Relaxed structures: Fd-3m Si(110) on Pmc21 AlGaN2(100) [wurtzite (11-20)]

4 cells of Si(110) on 3 of AlGaN2(100), with [1-10] along [01-1]; the film is strained by +4.2% and −4.6% in the plane and −0.3% along its normal. The learned potential PET-MAD placed the film on the substrate, for up to three pairs of terminations. DFT then relaxed up to 6 Å on each side of the interface, with the rest of the substrate held and the rest of the film rigid, and the same atoms of each slab alone.

The interface (Al36Ga36H8N72Si96), relaxed in r2SCAN+rVV10:
248
Lattice="5.0877 5.4351 0 -10.1755 5.4351 0 0 0 56" pbc="T T F"
N -1.853 1.844 7.404
N -4.398 3.591 7.404
N 0.689 3.591 7.404
N -6.941 7.279 7.404
N -1.854 7.279 7.404
N -4.398 9.027 7.404
Al -0.094 1.993 7.616
Al -2.639 3.441 7.619
Al 2.449 3.441 7.619
Al -5.182 7.428 7.616
Al -0.094 7.428 7.616
Al -2.639 8.876 7.619
Ga -5.078 4.534 8.922
Ga 0.01 4.534 8.922
Ga -7.622 6.335 8.921
Ga -2.534 6.335 8.921
Ga 2.554 6.335 8.921
Ga -5.078 9.969 8.922
N 0.597 0.937 8.972
N -7.035 4.497 8.974
N -1.947 4.497 8.974
N 3.14 4.497 8.974
N -4.49 6.372 8.972
N 0.597 6.372 8.972
N -1.893 1.841 10.538
N -4.438 3.593 10.538
N 0.65 3.593 10.538
N -6.981 7.277 10.538
N -1.893 7.277 10.538
N -4.438 9.028 10.538
Al 0.003 1.819 10.563
Al -2.542 3.615 10.564
Al 2.546 3.615 10.564
Al -5.085 7.254 10.563
Al 0.003 7.254 10.563
Al -2.542 9.05 10.564
N 0.588 0.94 12.116
N -7.043 4.494 12.116
Ga -5.084 4.521 12.112
N -1.956 4.494 12.116
Ga 0.004 4.521 12.112
N 3.132 4.494 12.116
Ga -7.629 6.348 12.112
Ga -2.541 6.348 12.112
Ga 2.547 6.348 12.112
N -4.5 6.375 12.116
N 0.588 6.375 12.116
Ga -5.084 9.956 12.112
Al 0 1.816 13.681
N -1.889 1.854 13.681
N -4.433 3.581 13.681
Al -2.544 3.619 13.681
N 0.655 3.581 13.681
Al 2.544 3.619 13.681
N -6.977 7.289 13.681
Al -5.088 7.251 13.681
N -1.889 7.289 13.681
Al 0 7.251 13.681
N -4.433 9.017 13.681
Al -2.544 9.054 13.681
N 0.58 0.944 15.252
N -7.051 4.491 15.252
Ga -5.09 4.52 15.252
N -1.963 4.491 15.252
Ga -0.002 4.52 15.252
N 3.124 4.491 15.252
Ga -7.634 6.35 15.252
N -4.507 6.379 15.252
Ga -2.546 6.35 15.252
N 0.58 6.379 15.252
Ga 2.542 6.35 15.252
Ga -5.09 9.955 15.252
Al 0 1.816 16.823
N -1.889 1.854 16.823
N -4.433 3.581 16.823
Al -2.544 3.619 16.823
N 0.655 3.581 16.823
Al 2.544 3.619 16.823
N -6.977 7.289 16.823
Al -5.088 7.251 16.823
N -1.889 7.289 16.823
Al 0 7.251 16.823
N -4.433 9.017 16.823
Al -2.544 9.054 16.823
N 0.58 0.944 18.393
N -7.051 4.491 18.393
Ga -5.09 4.52 18.393
N -1.963 4.491 18.393
Ga -0.002 4.52 18.393
N 3.124 4.491 18.393
Ga -7.634 6.35 18.393
N -4.507 6.379 18.393
Ga -2.546 6.35 18.393
N 0.58 6.379 18.393
Ga 2.542 6.35 18.393
Ga -5.09 9.955 18.393
N -4.427 3.577 19.947
Al -2.553 9.046 19.942
N -1.889 1.843 19.973
Al -0.002 1.819 19.977
Al -2.536 3.611 19.971
N 0.649 3.586 19.977
Al 2.537 3.635 19.977
Al 0.007 7.246 19.962
N -6.983 7.299 19.958
Al -5.09 7.256 19.961
N -1.889 7.283 19.951
N -4.443 9.027 19.956
N -7.048 4.505 21.494
Ga -5.086 4.519 21.504
Ga -7.663 6.343 21.483
Ga -2.552 6.317 21.498
N -4.509 6.36 21.516
N 0.605 6.365 21.524
Ga -5.114 9.959 21.534
N 0.566 0.958 21.578
N -1.95 4.478 21.553
Ga 0.012 4.516 21.566
N 3.111 4.498 21.572
Ga 2.558 6.368 21.565
N -4.433 3.572 23.038
N -1.864 7.267 23.011
N -4.429 8.946 23.004
Al -2.569 8.989 22.981
N -1.862 1.894 23.147
Al -5.115 7.203 23.096
N -7 7.279 23.063
Al 0.014 7.254 23.062
Al 0.022 1.861 23.181
N 0.647 3.65 23.192
Al 2.551 3.622 23.167
Al -2.56 3.667 23.153
Ga -7.585 6.197 24.471
N -7.165 4.391 24.636
N -4.723 6.213 24.633
N 0.715 0.891 24.706
Ga -5.237 4.291 24.68
N 3.35 4.389 24.682
Ga 2.627 6.375 24.718
N 0.638 6.49 24.685
Ga -2.613 6.577 24.678
Ga -4.863 9.723 24.747
Ga -0.054 4.617 24.817
N -2.064 4.663 24.75
Si -2.92 8.676 25.875
Si 0.406 7.782 25.978
Si -3.009 4.191 26.266
Si 0.529 1.345 26.442
Si 3.079 4.155 26.458
Si -4.402 6.145 26.452
Si 0.882 3.603 26.684
Si -1.657 0.975 26.902
Si -6.074 6.18 28.141
Si -3.539 8.893 28.148
Si -8.378 5.789 28.176
Si -5.839 8.515 28.187
Si 0.413 7.107 28.284
Si -2.09 4.297 28.426
Si 0.137 4.775 28.494
Si -2.443 2.038 28.717
Si -5.302 5.134 30.143
Si -2.755 7.849 30.141
Si 0.907 1.393 30.155
Si 3.429 4.067 30.169
Si -3.034 5.499 30.196
Si -0.492 8.207 30.168
Si 1.155 3.736 30.286
Si -1.345 0.932 30.369
Si -2.341 2.082 32.113
Si -2.073 4.44 32.115
Si 0.203 4.799 32.113
Si -8.433 5.799 32.115
Si -6.156 6.158 32.113
Si 0.471 7.158 32.115
Si -5.889 8.517 32.115
Si -3.613 8.876 32.113
Si -1.437 1.043 34.03
Si 0.839 1.402 34.028
Si 1.107 3.761 34.03
Si 3.383 4.12 34.028
Si -5.253 5.12 34.03
Si -2.977 5.479 34.028
Si -2.709 7.837 34.03
Si -0.433 8.196 34.028
Si -2.341 2.082 35.943
Si -2.073 4.44 35.945
Si 0.203 4.799 35.943
Si -8.433 5.799 35.945
Si -6.156 6.158 35.943
Si 0.471 7.158 35.945
Si -5.889 8.517 35.945
Si -3.613 8.876 35.943
Si -1.437 1.043 37.86
Si 0.839 1.402 37.858
Si 1.107 3.761 37.86
Si 3.383 4.12 37.858
Si -5.253 5.12 37.86
Si -2.977 5.479 37.858
Si -2.709 7.837 37.86
Si -0.433 8.196 37.858
Si -2.341 2.082 39.774
Si -2.073 4.44 39.775
Si 0.203 4.799 39.774
Si -8.433 5.799 39.775
Si -6.156 6.158 39.774
Si 0.471 7.158 39.775
Si -5.889 8.517 39.775
Si -3.613 8.876 39.774
Si -1.437 1.043 41.691
Si 0.839 1.402 41.689
Si 1.107 3.761 41.691
Si 3.383 4.12 41.689
Si -5.253 5.12 41.691
Si -2.977 5.479 41.689
Si -2.709 7.837 41.691
Si -0.433 8.196 41.689
Si -2.341 2.087 43.596
Si -2.072 4.442 43.598
Si 0.203 4.805 43.596
Si -8.432 5.801 43.598
Si -6.157 6.163 43.596
Si 0.472 7.16 43.598
Si -5.888 8.518 43.598
Si -3.613 8.881 43.596
Si -1.437 1.046 45.504
Si 0.838 1.413 45.503
Si 1.107 3.764 45.504
Si 3.382 4.13 45.503
Si -5.253 5.122 45.504
Si -2.978 5.489 45.503
Si -2.709 7.84 45.504
Si -0.434 8.207 45.503
Si -2.346 2.111 47.386
Si -2.071 4.428 47.386
Si 0.198 4.828 47.386
Si -8.431 5.787 47.386
Si -6.162 6.187 47.386
Si 0.473 7.146 47.386
Si -5.887 8.504 47.386
Si -3.618 8.904 47.386
H -1.7 1.568 48.62
H 0.844 4.286 48.62
H -2.716 4.973 48.619
H -5.515 5.645 48.62
H -9.076 6.331 48.619
H -0.173 7.69 48.619
H -2.971 8.362 48.62
H -6.532 9.049 48.619

The strained slab of Fd-3m Si(110) alone (H8Si96), relaxed in r2SCAN+rVV10:
104
Lattice="5.0877 5.4351 0 -10.1755 5.4351 0 0 0 35.84" pbc="T T F"
Si -1.75 1.043 6.688
Si 0.794 3.761 6.688
Si -2.705 5.509 6.739
Si -0.161 8.226 6.738
Si 0.332 1.587 7.438
Si 2.876 4.304 7.438
Si -4.791 4.96 7.463
Si -2.247 7.678 7.463
Si -2.285 2.104 8.771
Si -2.058 4.459 8.776
Si 0.259 4.822 8.771
Si -8.447 5.8 8.835
Si -6.179 6.205 8.831
Si 0.485 7.176 8.776
Si -5.903 8.518 8.835
Si -3.635 8.922 8.831
Si -1.443 1.082 10.73
Si 1.101 3.8 10.73
Si -5.239 5.116 10.742
Si -2.949 5.47 10.723
Si -2.695 7.833 10.742
Si -0.405 8.188 10.723
Si 0.839 1.441 10.762
Si 3.383 4.158 10.762
Si -2.331 2.098 12.664
Si -2.063 4.456 12.666
Si 0.213 4.815 12.664
Si -8.423 5.815 12.666
Si -6.146 6.174 12.664
Si 0.48 7.174 12.666
Si -5.879 8.532 12.666
Si -3.603 8.891 12.664
Si -1.428 1.059 14.581
Si 0.849 1.418 14.579
Si 1.116 3.777 14.581
Si 3.393 4.136 14.579
Si -5.243 5.135 14.581
Si -2.967 5.495 14.579
Si -2.699 7.853 14.581
Si -0.423 8.212 14.579
Si -2.331 2.098 16.494
Si -2.063 4.456 16.496
Si 0.213 4.815 16.494
Si -8.423 5.815 16.496
Si -6.146 6.174 16.494
Si 0.48 7.174 16.496
Si -5.879 8.532 16.496
Si -3.603 8.891 16.494
Si -1.428 1.059 18.411
Si 0.849 1.418 18.409
Si 1.116 3.777 18.411
Si 3.393 4.136 18.409
Si -5.243 5.135 18.411
Si -2.967 5.495 18.409
Si -2.699 7.853 18.411
Si -0.423 8.212 18.409
Si -2.331 2.098 20.324
Si -2.063 4.456 20.326
Si 0.213 4.815 20.324
Si -8.423 5.815 20.326
Si -6.146 6.174 20.324
Si 0.48 7.174 20.326
Si -5.879 8.532 20.326
Si -3.603 8.891 20.324
Si -1.428 1.059 22.242
Si 0.849 1.418 22.24
Si 1.116 3.777 22.242
Si 3.393 4.136 22.24
Si -5.243 5.135 22.242
Si -2.967 5.495 22.24
Si -2.699 7.853 22.242
Si -0.423 8.212 22.24
Si -2.332 2.103 24.147
Si -2.062 4.458 24.148
Si 0.212 4.821 24.147
Si -8.422 5.817 24.148
Si -6.147 6.179 24.147
Si 0.482 7.175 24.148
Si -5.878 8.534 24.148
Si -3.604 8.897 24.147
Si -1.427 1.062 26.055
Si 0.848 1.429 26.054
Si 1.117 3.779 26.055
Si 3.392 4.146 26.054
Si -5.243 5.138 26.055
Si -2.968 5.505 26.054
Si -2.699 7.856 26.055
Si -0.424 8.222 26.054
Si -2.336 2.126 27.936
Si -2.061 4.444 27.937
Si 0.208 4.844 27.936
Si -8.421 5.803 27.937
Si -6.152 6.203 27.936
Si 0.482 7.161 27.937
Si -5.877 8.52 27.937
Si -3.608 8.92 27.936
H -1.69 1.584 29.171
H 0.854 4.302 29.171
H -2.707 4.989 29.17
H -5.505 5.66 29.171
H -9.066 6.347 29.17
H -0.163 7.706 29.17
H -2.962 8.378 29.171
H -6.522 9.065 29.17

The interface (Al36Ga36H8N72Si96), relaxed in r2SCAN+rVV10:
248
Lattice="5.0877 5.4351 0 -10.1755 5.4351 0 0 0 56" pbc="T T F"
N 0.616 0.947 7.411
N -7.017 4.485 7.411
N -1.93 4.485 7.411
N 3.158 4.485 7.411
N -4.472 6.382 7.411
N 0.616 6.382 7.411
Ga -5.208 4.695 7.591
Ga -0.12 4.695 7.591
Ga -7.752 6.171 7.591
Ga -2.664 6.171 7.591
Ga 2.424 6.171 7.591
Ga -5.208 10.13 7.591
N -1.884 1.845 8.944
Al 0.004 1.836 8.919
N -4.431 3.588 8.945
Al -2.543 3.597 8.918
N 0.656 3.588 8.945
Al 2.545 3.597 8.918
N -6.972 7.28 8.944
Al -5.084 7.271 8.919
N -1.884 7.28 8.944
Al 0.004 7.271 8.919
N -4.432 9.024 8.945
Al -2.543 9.032 8.918
N 0.579 0.953 10.521
N -7.054 4.481 10.52
Ga -5.092 4.528 10.545
N -1.966 4.481 10.52
Ga -0.004 4.528 10.545
N 3.122 4.481 10.52
Ga -7.635 6.341 10.544
Ga -2.547 6.341 10.544
Ga 2.541 6.341 10.544
N -4.509 6.388 10.521
N 0.579 6.388 10.521
Ga -5.092 9.963 10.545
N -1.894 1.85 12.094
Al -0.002 1.818 12.096
N -4.438 3.585 12.095
Al -2.546 3.617 12.095
N 0.649 3.585 12.095
Al 2.541 3.617 12.095
N -6.981 7.285 12.094
Al -5.09 7.253 12.096
N -1.894 7.285 12.094
Al -0.002 7.253 12.096
N -4.438 9.02 12.095
Al -2.546 9.052 12.095
N 0.58 0.944 13.664
N -7.051 4.491 13.664
Ga -5.09 4.52 13.664
N -1.963 4.491 13.664
Ga -0.002 4.52 13.664
N 3.124 4.491 13.664
Ga -7.634 6.35 13.664
N -4.507 6.379 13.664
Ga -2.546 6.35 13.664
N 0.58 6.379 13.664
Ga 2.542 6.35 13.664
Ga -5.09 9.955 13.664
Al 0 1.816 15.234
N -1.889 1.854 15.234
N -4.433 3.581 15.234
Al -2.544 3.619 15.234
N 0.655 3.581 15.234
Al 2.544 3.619 15.234
N -6.977 7.289 15.234
Al -5.088 7.251 15.234
N -1.889 7.289 15.234
Al 0 7.251 15.234
N -4.433 9.017 15.234
Al -2.544 9.054 15.234
N 0.58 0.944 16.805
N -7.051 4.491 16.805
Ga -5.09 4.52 16.805
N -1.963 4.491 16.805
Ga -0.002 4.52 16.805
N 3.124 4.491 16.805
Ga -7.634 6.35 16.805
N -4.507 6.379 16.805
Ga -2.546 6.35 16.805
N 0.58 6.379 16.805
Ga 2.542 6.35 16.805
Ga -5.09 9.955 16.805
Al 0 1.816 18.376
N -1.889 1.854 18.376
N -4.433 3.581 18.376
Al -2.544 3.619 18.376
N 0.655 3.581 18.376
Al 2.544 3.619 18.376
N -6.977 7.289 18.376
Al -5.088 7.251 18.376
N -1.889 7.289 18.376
Al 0 7.251 18.376
N -4.433 9.017 18.376
Al -2.544 9.054 18.376
N 0.584 0.94 19.947
N -7.047 4.508 19.933
Ga -5.087 4.511 19.946
N -1.957 4.485 19.947
Ga -2.545 6.341 19.926
N -4.504 6.365 19.911
N 0.594 6.362 19.936
Ga -5.096 9.955 19.949
Ga 0.003 4.51 19.962
N 3.123 4.486 19.954
Ga 2.549 6.347 19.954
Ga -7.633 6.359 19.959
Al -5.104 7.253 21.447
N -1.882 1.832 21.546
Al 0.007 1.804 21.511
N -4.418 3.558 21.516
Al -2.527 3.606 21.525
Al 2.541 3.629 21.54
Al 0.012 7.237 21.497
N -1.868 7.319 21.453
N -4.445 9.016 21.524
Al -2.555 9.068 21.488
N 0.647 3.579 21.564
N -6.995 7.289 21.563
N -4.451 6.311 22.904
N -7.049 4.509 23.034
Ga -2.491 6.354 22.98
N 0.592 0.897 23.095
Ga -5.115 4.497 23.054
N -1.957 4.526 23.057
N 3.143 4.515 23.101
N 0.573 6.358 23.077
Ga 2.494 6.373 23.141
Ga -5.079 9.929 23.139
Ga -0.006 4.5 23.173
Ga -7.605 6.348 23.186
Al -4.875 7.219 24.419
Al -0.173 1.841 24.459
N -2.017 2.171 24.591
N -1.848 7.228 24.583
N -4.299 8.982 24.643
Al -2.425 9.029 24.63
N 0.794 3.372 24.67
Al 2.675 3.611 24.695
Al -2.736 3.991 24.73
Al 0.011 7.199 24.684
N -6.768 7.279 24.738
N -4.622 3.651 24.776
Si -2.903 6.429 25.86
Si -5.77 4.36 26.13
Si -1.78 2.091 26.42
Si 0.232 3.452 26.444
Si -6.139 6.726 26.416
Si -4.212 8.476 26.47
Si 2.944 5.208 26.567
Si 0.64 5.744 26.587
Si -2.838 3.5 28.117
Si -2.587 5.875 28.147
Si -4.198 10.375 28.084
Si 1.027 1.951 28.183
Si -5.166 3.382 28.217
Si -6.895 7.592 28.433
Si 3.752 4.453 28.541
Si -0.383 6.503 28.461
Si -3.537 7.01 30.078
Si -3.288 9.403 30.085
Si -2.048 2.58 30.157
Si 0.216 2.959 30.167
Si -6.087 4.311 30.172
Si 0.516 5.304 30.238
Si 2.779 5.678 30.245
Si -5.812 6.611 30.229
Si 1.155 1.914 32.087
Si -5.205 3.272 32.087
Si -2.928 3.631 32.085
Si 3.699 4.631 32.087
Si -9.288 4.99 32.085
Si -2.661 5.99 32.087
Si -0.385 6.349 32.085
Si -6.744 7.708 32.085
Si -2.025 2.593 34.002
Si 0.251 2.952 34
Si -6.108 4.311 34
Si 0.519 5.31 34.002
Si 2.795 5.67 34
Si -5.841 6.669 34.002
Si -3.564 7.028 34
Si -3.297 9.387 34.002
Si 1.155 1.914 35.917
Si -5.205 3.272 35.917
Si -2.928 3.631 35.915
Si 3.699 4.631 35.917
Si -9.288 4.99 35.915
Si -2.661 5.99 35.917
Si -0.385 6.349 35.915
Si -6.744 7.708 35.915
Si -2.025 2.593 37.833
Si 0.251 2.952 37.831
Si -6.108 4.311 37.831
Si 0.519 5.31 37.833
Si 2.795 5.67 37.831
Si -5.841 6.669 37.833
Si -3.564 7.028 37.831
Si -3.297 9.387 37.833
Si 1.155 1.914 39.748
Si -5.205 3.272 39.748
Si -2.928 3.631 39.746
Si 3.699 4.631 39.748
Si -9.288 4.99 39.746
Si -2.661 5.99 39.748
Si -0.385 6.349 39.746
Si -6.744 7.708 39.746
Si -2.025 2.593 41.663
Si 0.251 2.952 41.661
Si -6.108 4.311 41.661
Si 0.519 5.31 41.663
Si 2.795 5.67 41.661
Si -5.841 6.669 41.663
Si -3.564 7.028 41.661
Si -3.297 9.387 41.663
Si 1.156 1.915 43.57
Si -5.204 3.274 43.57
Si -2.929 3.637 43.569
Si 3.7 4.633 43.57
Si -9.289 4.995 43.569
Si -2.66 5.992 43.57
Si -0.385 6.354 43.569
Si -6.745 7.713 43.569
Si -2.025 2.595 45.476
Si 0.25 2.962 45.475
Si -6.11 4.321 45.475
Si 0.519 5.313 45.476
Si 2.794 5.68 45.475
Si -5.841 6.672 45.476
Si -3.566 7.039 45.475
Si -3.297 9.389 45.476
Si 1.157 1.901 47.358
Si -5.203 3.26 47.358
Si -2.934 3.66 47.358
Si 3.701 4.619 47.358
Si -9.294 5.019 47.358
Si -2.659 5.978 47.358
Si -0.39 6.378 47.358
Si -6.75 7.736 47.358
H 0.511 2.446 48.591
H -2.287 3.118 48.592
H -5.848 3.805 48.591
H 3.055 5.163 48.591
H 0.257 5.835 48.592
H -3.304 6.522 48.591
H -6.103 7.194 48.592
H -3.559 9.912 48.592
